Relaxed structures: Fr2PdF5

Biaxial strain was applied to Fr2PdF5 in the (001) plane. Positive strain is tensile. Indices refer to the conventional cell of the ordered crystal (P4/mmm). The atoms and the rest of the lattice relaxed, so that the only stress is the imposed one.

Fr2PdF5 (P4/mmm), relaxed in PBEsol (VASP):
{"group": "P4/mmm", "cell": {"a": 6.475, "c": 4.307}, "sites": [["F", "1b", 0, 0, 0.5], ["F", "4j", 0.2142, 0.2142, 0], ["Fr", "2e", 0, 0.5, 0.5], ["Pd", "1a", 0, 0, 0]]}

Fr2PdF5 (P4/mmm), -1% biaxial strain in the (001) plane, relaxed in r2SCAN (VASP):
{"group": "P4/mmm", "cell": {"a": 6.48, "c": 4.342}, "sites": [["F", "1b", 0, 0, 0.5], ["F", "4j", 0.2145, 0.2145, 0], ["Fr", "2e", 0, 0.5, 0.5], ["Pd", "1a", 0, 0, 0]]}

Fr2PdF5 (P4/mmm), -1% biaxial strain in the (001) plane, relaxed in PBEsol (VASP):
{"group": "P4/mmm", "cell": {"a": 6.41, "c": 4.321}, "sites": [["F", "1b", 0, 0, 0.5], ["F", "4j", 0.2161, 0.2161, 0], ["Fr", "2e", 0, 0.5, 0.5], ["Pd", "1a", 0, 0, 0]]}

Fr2PdF5 (P4/mmm), -0.5% biaxial strain in the (001) plane, relaxed in r2SCAN (VASP):
{"group": "P4/mmm", "cell": {"a": 6.513, "c": 4.334}, "sites": [["F", "1b", 0, 0, 0.5], ["F", "4j", 0.2135, 0.2135, 0], ["Fr", "2e", 0, 0.5, 0.5], ["Pd", "1a", 0, 0, 0]]}

Fr2PdF5 (P4/mmm), -0.5% biaxial strain in the (001) plane, relaxed in PBEsol (VASP):
{"group": "P4/mmm", "cell": {"a": 6.442, "c": 4.314}, "sites": [["F", "1b", 0, 0, 0.5], ["F", "4j", 0.2151, 0.2151, 0], ["Fr", "2e", 0, 0.5, 0.5], ["Pd", "1a", 0, 0, 0]]}

Fr2PdF5 (P4/mmm), +0.5% biaxial strain in the (001) plane, relaxed in r2SCAN (VASP):
{"group": "P4/mmm", "cell": {"a": 6.578, "c": 4.319}, "sites": [["F", "1b", 0, 0, 0.5], ["F", "4j", 0.2115, 0.2115, 0], ["Fr", "2e", 0, 0.5, 0.5], ["Pd", "1a", 0, 0, 0]]}

Fr2PdF5 (P4/mmm), +0.5% biaxial strain in the (001) plane, relaxed in PBEsol (VASP):
{"group": "P4/mmm", "cell": {"a": 6.507, "c": 4.3}, "sites": [["F", "1b", 0, 0, 0.5], ["F", "4j", 0.2132, 0.2132, 0], ["Fr", "2e", 0, 0.5, 0.5], ["Pd", "1a", 0, 0, 0]]}

Fr2PdF5 (P4/mmm), +1% biaxial strain in the (001) plane, relaxed in r2SCAN (VASP):
{"group": "P4/mmm", "cell": {"a": 6.611, "c": 4.312}, "sites": [["F", "1b", 0, 0, 0.5], ["F", "4j", 0.2106, 0.2106, 0], ["Fr", "2e", 0, 0.5, 0.5], ["Pd", "1a", 0, 0, 0]]}

Fr2PdF5 (P4/mmm), +1% biaxial strain in the (001) plane, relaxed in PBEsol (VASP):
{"group": "P4/mmm", "cell": {"a": 6.539, "c": 4.293}, "sites": [["F", "1b", 0, 0, 0.5], ["F", "4j", 0.2122, 0.2122, 0], ["Fr", "2e", 0, 0.5, 0.5], ["Pd", "1a", 0, 0, 0]]}

Fr2PdF5 (P4/mmm), +1% biaxial strain in the (001) plane, other dimensions held, relaxed in r2SCAN (VASP):
{"group": "P4/mmm", "cell": {"a": 6.611, "c": 4.327}, "sites": [["F", "1b", 0, 0, 0.5], ["F", "4j", 0.2105, 0.2105, 0], ["Fr", "2e", 0, 0.5, 0.5], ["Pd", "1a", 0, 0, 0]]}

Fr2PdF5 (P4/mmm), +1% biaxial strain in the (001) plane, other dimensions held, relaxed in PBEsol (VASP):
{"group": "P4/mmm", "cell": {"a": 6.539, "c": 4.307}, "sites": [["F", "1b", 0, 0, 0.5], ["F", "4j", 0.2122, 0.2122, 0], ["Fr", "2e", 0, 0.5, 0.5], ["Pd", "1a", 0, 0, 0]]}
